Relaxed structures from a DFT study of an adlayer of Me-amd on Al/Co-terminated CoAl(110)

They can include metastable forms and reference structures, such as a clean host or a free molecule. Learned potentials proposed many of the starting structures, and made any amorphous part.

A slab (Al56C16Co56H36N8), relaxed in rev-vdW-DF2 with the first 56 atoms held:
172
Lattice="13.9062 0 0 -4.6354 11.472 0 0 0 27.5" pbc="T T F"
Al 0 0 6
Al 6.953 0 6
Co 4.635 0.819 6
Co 11.589 0.819 6
Al 2.318 1.639 6
Al 9.271 1.639 6
Co 0 2.458 6
Co 6.953 2.458 6
Al 4.635 3.278 6
Al 11.589 3.278 6
Co 2.318 4.097 6
Co 9.271 4.097 6
Al 0 4.917 6
Al 6.953 4.917 6
Co -2.318 5.736 6
Co 4.635 5.736 6
Al 2.318 6.555 6
Al 9.271 6.555 6
Co 0 7.375 6
Co 6.953 7.375 6
Al -2.318 8.194 6
Al 4.635 8.194 6
Co 2.318 9.014 6
Co 9.271 9.014 6
Al 0 9.833 6
Al 6.953 9.833 6
Co -2.318 10.653 6
Co 4.635 10.653 6
Al 3.477 0 8.007
Al 10.43 0 8.007
Co 1.159 0.819 8.007
Co 8.112 0.819 8.007
Al 5.794 1.639 8.007
Al 12.747 1.639 8.007
Co 3.477 2.458 8.007
Co 10.43 2.458 8.007
Al 1.159 3.278 8.007
Al 8.112 3.278 8.007
Co -1.159 4.097 8.007
Co 5.794 4.097 8.007
Al 3.477 4.917 8.007
Al 10.43 4.917 8.007
Co 1.159 5.736 8.007
Co 8.112 5.736 8.007
Al -1.159 6.555 8.007
Al 5.794 6.555 8.007
Co 3.477 7.375 8.007
Co 10.43 7.375 8.007
Al 1.159 8.194 8.007
Al 8.112 8.194 8.007
Co -1.159 9.014 8.007
Co 5.794 9.014 8.007
Al -3.477 9.833 8.007
Al 3.477 9.833 8.007
Co 1.159 10.653 8.007
Co 8.112 10.653 8.007
Al 6.956 0.003 10.036
Co 4.629 0.82 9.974
Co 11.591 0.822 9.999
Al 2.306 1.629 10.031
Al 9.271 1.636 10.047
Co 0.007 2.453 9.983
Co 6.954 2.456 9.999
Al 4.645 3.277 10.027
Al 11.579 3.278 10.029
Co 2.309 4.104 9.979
Co 9.272 4.097 9.999
Al 0.009 4.929 10.031
Al 6.954 4.919 10.047
Co -2.314 5.738 9.973
Co 4.637 5.732 9.998
Al 9.266 6.554 10.034
Co 0.018 7.357 9.995
Co 6.965 7.363 9.986
Al -2.312 8.197 9.998
Al 4.622 8.189 10.027
Co 2.323 8.998 9.997
Co 9.265 9.029 9.993
Al -0.005 9.832 10
Al 6.966 9.838 10.025
Co -2.335 10.673 9.991
Co 4.623 10.663 9.982
Al 0.001 0.001 10.058
Al 2.315 6.557 10.058
Co 3.46 2.453 11.926
Co -1.156 4.12 11.928
Co 10.443 7.397 11.925
Co -1.159 9.019 11.921
Co 5.788 9.021 11.916
Co 1.134 10.642 11.929
Al 5.769 1.629 12.007
Al 12.734 1.685 12.01
Al 1.154 3.286 12.025
Al 8.112 3.278 11.992
Al 3.488 4.878 11.991
Al 10.447 4.937 12.005
Al 5.786 6.59 12.003
Al 8.118 8.211 12.028
Al 3.462 9.827 12.027
Al 5.801 11.441 11.988
Co 1.118 0.81 12.109
Co 8.128 0.854 12.109
Co 10.385 2.439 12.11
Co 5.831 4.129 12.107
Co 8.085 5.718 12.107
Co 1.192 5.76 12.109
Al -1.168 6.595 12.065
Co 3.442 7.339 12.107
Al 1.116 8.234 12.094
Al -3.435 9.797 12.069
Co 8.138 10.702 12.11
Al -1.158 11.446 12.068
N 1.006 0.613 14.043
N 8.319 0.912 14.044
N 10.261 2.216 14.045
N 6.051 4.215 14.042
N 8 5.51 14.039
N 1.386 5.849 14.046
N 3.357 7.104 14.041
N 8.325 10.802 14.046
H 4.925 8.465 14.231
H 2.488 2.063 14.269
H 4.136 3.418 14.28
H 11.778 3.632 14.264
H -0.522 5.031 14.264
H 9.533 6.926 14.25
H 6.401 10.03 14.295
H 1.814 11.454 14.262
C 9.351 1.472 14.696
C 7.09 4.768 14.691
C 2.425 6.394 14.698
C -4.536 11.342 14.695
C 7.347 0.181 14.864
C 2.036 1.257 14.862
C 11.3 2.849 14.865
C 5.051 3.536 14.873
C 0.374 5.19 14.876
C 9.018 6.172 14.862
C 4.403 7.73 14.857
C 7.33 10.113 14.872
H 2.852 0.557 15.134
H 7.644 9.08 15.126
H 12.094 2.132 15.158
H 5.373 2.519 15.172
H 0.706 4.193 15.228
H 9.792 5.467 15.222
H 5.16 6.997 15.202
H 3.101 10.667 15.188
H 8.577 6.682 15.738
H 3.991 8.256 15.737
H 7.044 0.747 15.764
H 1.625 1.698 15.788
H 10.893 3.318 15.78
H 4.802 4.108 15.785
H 0.085 5.798 15.751
H 7.11 10.653 15.81
C 9.506 1.224 16.185
C 7.254 4.526 16.178
C 2.553 6.187 16.193
C -4.354 11.069 16.175
H 9.145 10.089 16.446
H -3.291 11.069 16.443
H 9.156 0.22 16.451
H 10.552 1.304 16.498
H 6.845 3.551 16.467
H 8.311 4.545 16.465
H 2.158 5.209 16.491
H 3.599 6.235 16.516
H 13.686 0.353 16.804
H 8.923 1.945 16.783
H 6.736 5.293 16.781
H 1.996 6.955 16.756

A slab (Al56C16Co56H36N8), relaxed in rev-vdW-DF2 with the first 56 atoms held:
172
Lattice="13.9062 0 0 -4.6354 11.472 0 0 0 27.5" pbc="T T F"
Al 0 0 6
Al 6.953 0 6
Co 4.635 0.819 6
Co 11.589 0.819 6
Al 2.318 1.639 6
Al 9.271 1.639 6
Co 0 2.458 6
Co 6.953 2.458 6
Al 4.635 3.278 6
Al 11.589 3.278 6
Co 2.318 4.097 6
Co 9.271 4.097 6
Al 0 4.917 6
Al 6.953 4.917 6
Co -2.318 5.736 6
Co 4.635 5.736 6
Al 2.318 6.555 6
Al 9.271 6.555 6
Co 0 7.375 6
Co 6.953 7.375 6
Al -2.318 8.194 6
Al 4.635 8.194 6
Co 2.318 9.014 6
Co 9.271 9.014 6
Al 0 9.833 6
Al 6.953 9.833 6
Co -2.318 10.653 6
Co 4.635 10.653 6
Al 3.477 0 8.007
Al 10.43 0 8.007
Co 1.159 0.819 8.007
Co 8.112 0.819 8.007
Al 5.794 1.639 8.007
Al 12.747 1.639 8.007
Co 3.477 2.458 8.007
Co 10.43 2.458 8.007
Al 1.159 3.278 8.007
Al 8.112 3.278 8.007
Co -1.159 4.097 8.007
Co 5.794 4.097 8.007
Al 3.477 4.917 8.007
Al 10.43 4.917 8.007
Co 1.159 5.736 8.007
Co 8.112 5.736 8.007
Al -1.159 6.555 8.007
Al 5.794 6.555 8.007
Co 3.477 7.375 8.007
Co 10.43 7.375 8.007
Al 1.159 8.194 8.007
Al 8.112 8.194 8.007
Co -1.159 9.014 8.007
Co 5.794 9.014 8.007
Al -3.477 9.833 8.007
Al 3.477 9.833 8.007
Co 1.159 10.653 8.007
Co 8.112 10.653 8.007
Co -0.007 2.447 9.947
Al 6.966 0 10.027
Co 4.636 0.846 9.974
Co 11.588 0.809 9.995
Al 9.272 1.628 10.04
Al 2.325 1.658 10.01
Co 6.955 2.453 9.99
Al 11.578 3.264 10.014
Co 2.341 4.102 10.004
Co 9.28 4.074 9.967
Al 0 4.919 9.987
Al 6.947 4.921 10.007
Co -2.304 5.742 10.002
Co 4.63 5.719 10.011
Al 2.306 6.557 10.002
Al 9.28 6.558 9.997
Co -0.032 7.4 10.038
Co 6.946 7.391 9.996
Al -2.312 8.208 10.05
Al 4.638 8.188 10.037
Co 2.311 9.011 9.978
Co 9.277 9.02 10.031
Al 0.002 9.839 10.009
Co 4.639 10.641 9.997
Co -2.318 10.651 10.028
Al 9.266 11.457 10.038
Al 4.631 3.293 10.055
Al 6.965 9.819 10.057
Co 1.162 0.853 11.912
Co -1.159 4.083 11.896
Co 1.15 5.724 11.908
Co 8.135 5.736 11.897
Co 3.442 7.329 11.932
Co 1.155 10.647 11.927
Al 3.501 0.076 11.988
Al 5.817 1.617 12.01
Al 12.761 1.645 11.991
Al 1.119 3.285 11.97
Al 8.12 3.293 11.975
Co 5.833 4.082 12.043
Al 10.418 4.896 11.978
Al 5.791 6.547 12.022
Co 10.446 7.418 11.977
Al 3.456 9.796 12.005
Al 5.794 11.453 11.991
Co 8.15 0.828 12.097
Co 10.402 2.413 12.102
Co 3.524 2.482 12.07
Al 8.154 8.146 12.072
Al 1.154 8.167 12.099
Co 5.813 9.03 12.1
Co -1.142 9.066 12.068
Co 8.07 10.634 12.127
Al -1.146 6.459 12.205
Al -3.486 9.863 12.225
Al 3.424 4.924 12.256
N -2.322 7.176 13.615
N -2.161 9.589 13.758
N 3.499 3.536 13.894
C -1.53 8.348 13.901
N 8.366 0.872 14.035
N 10.286 2.213 14.037
N 5.77 4.02 13.984
N 5.971 9.093 14.037
N 7.818 10.531 14.067
H 11.815 3.634 14.23
H 1.43 3.777 14.226
H 4.153 8.061 14.23
H 1.886 11.371 14.225
H -0.015 0.559 14.326
H 7.55 5.076 14.26
H 2.391 0.113 14.418
H 10.351 5.718 14.503
C 4.685 3.6 14.597
C 9.379 1.467 14.691
C 6.947 9.728 14.704
C -1.767 10.638 14.713
H -0.677 10.807 14.749
C 2.315 3.391 14.759
C 6.951 4.32 14.797
C 10.935 6.6 14.802
C 5.035 8.3 14.841
C 7.385 0.154 14.857
C 11.269 2.922 14.866
H 7.589 3.426 14.931
H -0.026 7.188 14.909
C 8.759 11.256 14.925
H 2.115 2.34 15.031
C -0.506 8.173 15.008
H 0.285 8.934 14.954
H 5.477 7.332 15.155
H 10.227 7.326 15.246
H 12.02 2.241 15.306
H 9.546 10.591 15.323
H 3.15 10.674 15.257
H -2.236 6.292 15.569
H 7.021 0.763 15.705
H 10.789 3.488 15.685
H 2.398 4.001 15.674
H 4.694 8.837 15.744
H -2.118 10.363 15.724
H 12.893 0.272 15.78
H 6.688 4.728 15.788
C 4.722 3.171 16.045
H -0.974 8.232 16.009
C 9.499 1.293 16.191
H 4.019 2.346 16.216
C 7.098 9.498 16.196
H 5.726 2.825 16.32
H 9.101 0.325 16.514
H 10.543 1.353 16.517
H 6.766 8.491 16.472
H 8.143 9.597 16.51
H 8.941 2.076 16.736
H 4.447 3.988 16.734
H 6.505 10.216 16.789

A slab (Al56C16Co56H36N8), relaxed in rev-vdW-DF2 with the first 56 atoms held:
172
Lattice="13.9062 0 0 -4.6354 11.472 0 0 0 27.5" pbc="T T F"
Al 0 0 6
Al 6.953 0 6
Co 4.635 0.819 6
Co 11.589 0.819 6
Al 2.318 1.639 6
Al 9.271 1.639 6
Co 0 2.458 6
Co 6.953 2.458 6
Al 4.635 3.278 6
Al 11.589 3.278 6
Co 2.318 4.097 6
Co 9.271 4.097 6
Al 0 4.917 6
Al 6.953 4.917 6
Co -2.318 5.736 6
Co 4.635 5.736 6
Al 2.318 6.555 6
Al 9.271 6.555 6
Co 0 7.375 6
Co 6.953 7.375 6
Al -2.318 8.194 6
Al 4.635 8.194 6
Co 2.318 9.014 6
Co 9.271 9.014 6
Al 0 9.833 6
Al 6.953 9.833 6
Co -2.318 10.653 6
Co 4.635 10.653 6
Al 3.477 0 8.007
Al 10.43 0 8.007
Co 1.159 0.819 8.007
Co 8.112 0.819 8.007
Al 5.794 1.639 8.007
Al 12.747 1.639 8.007
Co 3.477 2.458 8.007
Co 10.43 2.458 8.007
Al 1.159 3.278 8.007
Al 8.112 3.278 8.007
Co -1.159 4.097 8.007
Co 5.794 4.097 8.007
Al 3.477 4.917 8.007
Al 10.43 4.917 8.007
Co 1.159 5.736 8.007
Co 8.112 5.736 8.007
Al -1.159 6.555 8.007
Al 5.794 6.555 8.007
Co 3.477 7.375 8.007
Co 10.43 7.375 8.007
Al 1.159 8.194 8.007
Al 8.112 8.194 8.007
Co -1.159 9.014 8.007
Co 5.794 9.014 8.007
Al -3.477 9.833 8.007
Al 3.477 9.833 8.007
Co 1.159 10.653 8.007
Co 8.112 10.653 8.007
Co -0.012 2.45 9.947
Al 6.962 0.002 10.03
Co 4.633 0.845 9.978
Co 11.58 0.826 9.978
Al 9.274 1.628 10.045
Al 2.322 1.654 10.016
Co 6.957 2.456 9.994
Al 4.632 3.29 10.047
Al 11.579 3.26 10.021
Co 2.337 4.106 10.002
Co 9.282 4.075 9.968
Al -0.004 4.915 9.979
Al 6.954 4.921 10.008
Co -2.307 5.745 10
Co 4.621 5.734 10.03
Al 9.281 6.56 9.988
Co -0.031 7.395 10.038
Co 6.945 7.392 9.991
Co 2.322 8.996 9.998
Co 9.286 8.999 10.006
Al -0.005 9.838 10.012
Al 6.958 9.817 10.034
Co -2.317 10.647 10.025
Co 4.637 10.642 10.001
Al -4.633 11.465 9.986
Al 2.32 6.564 10.054
Al -2.314 8.208 10.059
Al 4.633 8.186 10.059
Co 1.13 0.813 11.899
Co -1.149 4.084 11.894
Co 1.109 5.696 11.909
Co 8.161 5.76 11.894
Co 1.142 10.64 11.925
Co 8.151 10.684 11.912
Al 3.483 0.073 12.003
Al 5.822 1.611 12.013
Al 1.115 3.246 11.965
Al 8.117 3.308 11.983
Co 5.824 4.087 12.037
Al 10.43 4.88 11.982
Al 5.845 6.525 12.008
Co 10.427 7.399 11.984
Al 3.445 9.849 12.015
Al 5.843 11.437 11.991
Co 8.158 0.837 12.101
Al 12.758 1.631 12.057
Co 10.39 2.416 12.109
Co 3.533 2.475 12.058
Co 3.532 7.387 12.147
Al 1.145 8.17 12.063
Al 8.135 8.206 12.072
Co 5.761 8.998 12.108
Co -1.162 9.064 12.093
Al 3.421 4.904 12.174
Al -1.165 6.459 12.213
Al -3.516 9.862 12.256
N -2.356 7.153 13.623
N -2.231 9.565 13.764
N 3.478 3.538 13.87
C -1.586 8.339 13.92
N 8.369 0.861 14.04
N 10.289 2.198 14.044
N 5.742 4.052 13.979
N 5.657 8.885 14.045
N 3.788 7.477 14.083
H 1.404 3.731 14.209
H 7.158 10.344 14.23
H 1.885 11.362 14.228
H 11.848 3.581 14.261
H 7.518 5.112 14.269
H 1.999 6.415 14.307
H 2.136 0.055 14.446
H 10.372 5.641 14.499
C 4.659 3.612 14.581
C 9.388 1.442 14.696
C 2.295 3.328 14.722
C 4.783 8.12 14.718
C 6.915 4.357 14.802
C 10.914 6.549 14.804
C 6.672 9.576 14.849
C -1.96 10.617 14.754
C 7.394 0.124 14.854
H 2.107 2.261 14.928
C 11.336 2.818 14.864
H 7.555 3.466 14.947
C 2.809 6.799 14.941
H -0.889 10.864 14.856
H -0.1 7.207 14.977
C -0.58 8.194 15.045
H 0.204 8.961 14.979
H 12.106 2.083 15.174
H 10.173 7.244 15.242
H 7.475 8.886 15.182
H 3.163 10.631 15.219
H 3.247 5.937 15.476
H -2.252 6.271 15.576
H 7.043 0.709 15.726
H 2.362 3.879 15.675
H 2.373 7.486 15.69
H 6.241 10.065 15.74
H -2.352 10.293 15.735
H 10.93 3.304 15.768
H 6.638 4.767 15.788
C 4.7 3.152 16.019
H -1.062 8.273 16.037
C 9.539 1.238 16.19
H 4.017 2.306 16.167
C 4.943 7.97 16.219
H 5.711 2.825 16.291
H 9.052 0.316 16.525
H 10.597 1.177 16.473
H 6.002 7.943 16.499
H 4.476 7.052 16.588
H 4.402 3.943 16.729
H 9.097 2.074 16.76
H 4.482 8.813 16.763

A slab (Al56C16Co56H36N8), relaxed in rev-vdW-DF2 with the first 56 atoms held:
172
Lattice="13.9062 0 0 -4.6354 11.472 0 0 0 27.5" pbc="T T F"
Al 0 0 6
Al 6.953 0 6
Co 4.635 0.819 6
Co 11.589 0.819 6
Al 2.318 1.639 6
Al 9.271 1.639 6
Co 0 2.458 6
Co 6.953 2.458 6
Al 4.635 3.278 6
Al 11.589 3.278 6
Co 2.318 4.097 6
Co 9.271 4.097 6
Al 0 4.917 6
Al 6.953 4.917 6
Co -2.318 5.736 6
Co 4.635 5.736 6
Al 2.318 6.555 6
Al 9.271 6.555 6
Co 0 7.375 6
Co 6.953 7.375 6
Al -2.318 8.194 6
Al 4.635 8.194 6
Co 2.318 9.014 6
Co 9.271 9.014 6
Al 0 9.833 6
Al 6.953 9.833 6
Co -2.318 10.653 6
Co 4.635 10.653 6
Al 3.477 0 8.007
Al 10.43 0 8.007
Co 1.159 0.819 8.007
Co 8.112 0.819 8.007
Al 5.794 1.639 8.007
Al 12.747 1.639 8.007
Co 3.477 2.458 8.007
Co 10.43 2.458 8.007
Al 1.159 3.278 8.007
Al 8.112 3.278 8.007
Co -1.159 4.097 8.007
Co 5.794 4.097 8.007
Al 3.477 4.917 8.007
Al 10.43 4.917 8.007
Co 1.159 5.736 8.007
Co 8.112 5.736 8.007
Al -1.159 6.555 8.007
Al 5.794 6.555 8.007
Co 3.477 7.375 8.007
Co 10.43 7.375 8.007
Al 1.159 8.194 8.007
Al 8.112 8.194 8.007
Co -1.159 9.014 8.007
Co 5.794 9.014 8.007
Al -3.477 9.833 8.007
Al 3.477 9.833 8.007
Co 1.159 10.653 8.007
Co 8.112 10.653 8.007
Al 6.955 0.008 10.04
Co 4.634 0.821 9.977
Co 11.591 0.819 10.005
Al 2.313 1.634 10.04
Co 0.01 2.449 9.986
Co 6.964 2.441 9.986
Al 4.635 3.274 9.989
Al 11.582 3.273 10.029
Co 2.31 4.112 9.985
Co 9.271 4.095 10.003
Al 0.012 4.929 10.025
Al 6.957 4.922 10.036
Co 4.622 5.749 9.985
Co 11.58 5.751 9.984
Co 0.015 7.364 9.989
Co 6.962 7.36 9.989
Al -2.321 8.19 10.034
Al 4.622 8.184 10.025
Co 2.323 8.999 9.989
Co 9.271 9.012 10.004
Al 0 9.837 9.99
Al 6.961 9.835 10.029
Co -2.329 10.672 9.982
Co 4.624 10.663 9.981
Al 0.001 0.004 10.053
Al 9.268 1.637 10.052
Al 2.317 6.557 10.064
Al 9.269 6.556 10.054
Co 3.498 2.479 11.924
Co -1.143 4.127 11.919
Co 5.758 4.07 11.914
Co 5.766 9.001 11.919
Co -1.128 9.053 11.914
Co 1.128 10.641 11.925
Al 12.73 1.692 12.015
Al 1.174 3.284 12.021
Al 8.062 3.302 12.011
Al 10.462 4.888 12
Al 5.79 6.529 12.023
Al -1.163 6.593 12.02
Al 8.073 8.229 12.018
Al -3.43 9.814 11.996
Al 3.453 9.838 12.019
Al 5.808 11.425 11.997
Al 3.486 0.008 12.069
Co 1.12 0.808 12.113
Co 8.142 0.845 12.111
Al 5.778 1.641 12.071
Co 10.375 2.429 12.112
Al 3.501 4.879 12.066
Co 1.185 5.767 12.105
Co 8.156 5.763 12.118
Co 3.441 7.356 12.105
Co 10.376 7.363 12.115
Al 1.132 8.235 12.091
Co 8.158 10.694 12.113
N 1.021 0.635 14.047
N 8.327 0.895 14.045
N 10.237 2.244 14.047
N 1.395 5.837 14.041
N 3.311 7.174 14.041
N 8.375 10.768 14.049
N 8.392 5.78 14.052
N 10.234 7.223 14.052
H 1.842 11.392 14.244
H 2.551 2.056 14.259
H 11.721 3.696 14.259
H 6.58 4.742 14.257
H -0.49 4.973 14.259
H 4.773 8.645 14.258
H -2.206 8.712 14.266
H 6.503 9.871 14.26
C 9.335 1.492 14.701
C 2.417 6.413 14.693
C 9.373 6.424 14.705
C -4.515 11.357 14.702
C 7.335 0.196 14.872
C 2.047 1.29 14.866
C 11.244 2.921 14.872
C 7.449 5.009 14.873
C 0.411 5.13 14.865
C 4.319 7.848 14.862
C -2.692 7.94 14.878
C 7.394 10.053 14.873
H 2.83 0.579 15.196
H 12.046 2.229 15.202
H 0.768 4.13 15.18
H 7.893 4.06 15.234
H 5.137 7.165 15.166
H -1.886 7.271 15.238
H 7.768 9.063 15.203
H 3.099 10.726 15.297
H 6.965 0.827 15.7
H 7.09 5.583 15.747
H 1.62 1.781 15.759
H 10.806 3.404 15.764
H 0.127 5.703 15.766
H 3.886 8.305 15.77
H -3.158 8.425 15.753
H 7.088 10.631 15.764
C 9.468 1.299 16.198
C 2.586 6.173 16.18
C 9.53 6.235 16.202
C -4.368 11.16 16.198
H 9.075 0.323 16.506
H 10.515 1.352 16.517
H 2.188 5.194 16.468
H 9.128 5.27 16.527
H 3.644 6.196 16.463
H 10.585 6.274 16.495
H 9.088 10.218 16.526
H -3.311 11.143 16.489
H 13.69 0.503 16.766
H 8.91 2.068 16.76
H 2.063 6.936 16.782
H 9.001 7.021 16.769

A slab (Al56C20Co56H45N10), relaxed in rev-vdW-DF2 with the first 56 atoms held:
187
Lattice="13.9062 0 0 -4.6354 11.472 0 0 0 27.5" pbc="T T F"
Al 0 0 6
Al 6.953 0 6
Co 4.635 0.819 6
Co 11.589 0.819 6
Al 2.318 1.639 6
Al 9.271 1.639 6
Co 0 2.458 6
Co 6.953 2.458 6
Al 4.635 3.278 6
Al 11.589 3.278 6
Co 2.318 4.097 6
Co 9.271 4.097 6
Al 0 4.917 6
Al 6.953 4.917 6
Co -2.318 5.736 6
Co 4.635 5.736 6
Al 2.318 6.555 6
Al 9.271 6.555 6
Co 0 7.375 6
Co 6.953 7.375 6
Al -2.318 8.194 6
Al 4.635 8.194 6
Co 2.318 9.014 6
Co 9.271 9.014 6
Al 0 9.833 6
Al 6.953 9.833 6
Co -2.318 10.653 6
Co 4.635 10.653 6
Al 3.477 0 8.007
Al 10.43 0 8.007
Co 1.159 0.819 8.007
Co 8.112 0.819 8.007
Al 5.794 1.639 8.007
Al 12.747 1.639 8.007
Co 3.477 2.458 8.007
Co 10.43 2.458 8.007
Al 1.159 3.278 8.007
Al 8.112 3.278 8.007
Co -1.159 4.097 8.007
Co 5.794 4.097 8.007
Al 3.477 4.917 8.007
Al 10.43 4.917 8.007
Co 1.159 5.736 8.007
Co 8.112 5.736 8.007
Al -1.159 6.555 8.007
Al 5.794 6.555 8.007
Co 3.477 7.375 8.007
Co 10.43 7.375 8.007
Al 1.159 8.194 8.007
Al 8.112 8.194 8.007
Co -1.159 9.014 8.007
Co 5.794 9.014 8.007
Al -3.477 9.833 8.007
Al 3.477 9.833 8.007
Co 1.159 10.653 8.007
Co 8.112 10.653 8.007
Al 13.896 0.01 10.044
Co 4.631 0.79 9.97
Co 11.584 0.828 9.99
Al 2.297 1.633 10.016
Al 9.262 1.647 10.044
Co 0.006 2.463 9.973
Co 6.959 2.465 10.025
Al 4.646 3.271 10.005
Al 11.585 3.301 10.004
Co 2.31 4.105 9.97
Co 9.259 4.093 10.034
Al 0.019 4.942 10.021
Co 4.65 5.735 9.981
Co -2.303 5.758 9.999
Al 9.252 6.536 10.029
Al 2.333 6.551 10.038
Co 6.966 7.365 9.978
Al -2.322 8.189 9.985
Al 4.633 8.196 10.013
Co 2.32 8.998 10.016
Co 9.251 9.026 9.978
Al -0.013 9.814 10.035
Al 6.961 9.847 10.02
Co -2.333 10.651 10.007
Co 4.622 10.674 9.979
Al 6.961 4.906 10.056
Co 0.018 7.378 10.063
Al 2.312 11.465 10.058
Co 3.45 2.468 11.902
Co -1.142 4.156 11.914
Co 10.399 7.402 11.888
Co 5.813 9.012 11.908
Al 3.401 0.069 12.024
Al 5.744 1.592 11.951
Al 12.741 1.689 11.967
Co 10.474 2.474 12.023
Al 1.151 3.301 11.998
Al 3.505 4.886 11.956
Al 10.437 4.949 12.02
Al 5.809 6.57 11.98
Al 8.105 8.184 12.02
Al -3.554 9.85 12.005
Al 3.511 9.857 11.997
Co 1.018 10.624 12.027
Al 5.809 11.46 12.008
Co 1.089 0.84 12.131
Co 8.184 0.813 12.07
Co 5.799 4.087 12.066
Co 1.235 5.742 12.108
Al -1.092 6.614 12.125
Co 3.519 7.328 12.076
Al 1.276 8.159 12.072
Co -1.339 9.112 12.06
Co 8.114 10.704 12.112
Al 8.098 3.215 12.181
Co 8.057 5.652 12.155
N 0.884 9.313 13.584
N -1.136 7.965 13.701
N 8.193 1.856 13.894
C -0.523 9.225 13.854
N 10.438 2.447 13.966
N 5.807 4.213 14.016
N 1.427 5.899 14.046
N 3.437 7.09 14.014
N 0.859 0.775 14.078
H 4.235 2.839 14.074
H 12.248 3.455 14.145
N 7.74 5.514 14.089
N 8.309 10.777 14.058
H 6.122 1.595 14.216
H 4.929 8.524 14.222
H 6.509 9.753 14.25
H 2.068 2.463 14.307
H -0.519 5.194 14.307
H 9.277 6.881 14.32
H -2.562 6.643 14.476
H 2.752 9.564 14.517
C 9.371 2.008 14.594
C 4.67 3.62 14.722
C 6.745 4.863 14.72
C 2.493 6.411 14.684
C -2.174 7.646 14.693
H -3.024 8.349 14.695
C 9.265 11.444 14.722
C 7.065 1.526 14.771
C 11.606 2.812 14.766
C 4.504 7.7 14.811
C 1.692 9.487 14.793
H -0.563 11.123 14.848
C 1.666 1.654 14.928
H 3.877 4.362 14.907
C 0.392 5.316 14.903
C 8.725 6.174 14.942
C 7.368 10.011 14.878
C -1.042 10.138 14.947
H -2.126 10.28 14.865
H 12.206 1.925 15.047
H 5.328 6.992 15.015
H 7.135 0.492 15.136
H 7.803 9.06 15.246
H 0.672 4.31 15.271
H 1.417 10.405 15.333
H 2.535 1.14 15.383
H 9.454 5.453 15.369
H 1.558 8.633 15.481
H 6.993 2.208 15.634
H 1.071 2.106 15.743
H 4.927 3.139 15.681
H 11.335 3.371 15.68
H -1.722 7.629 15.703
H 7 10.584 15.749
H 0.154 5.953 15.773
H 8.27 6.736 15.777
H 4.148 8.113 15.772
H -0.818 9.745 15.958
C 9.428 1.645 16.06
H 8.869 0.717 16.246
C 6.724 4.894 16.236
C 2.638 6.183 16.18
C -4.523 11.265 16.225
H 10.461 1.485 16.386
H 2.215 5.214 16.471
H 3.69 6.189 16.484
H 9.158 10.229 16.509
H 1.122 0.024 16.579
H 7.692 4.568 16.646
H 6.554 5.917 16.609
H 8.987 2.424 16.704
H 5.944 4.261 16.665
H 13.317 0.441 16.78
H 2.118 6.956 16.773
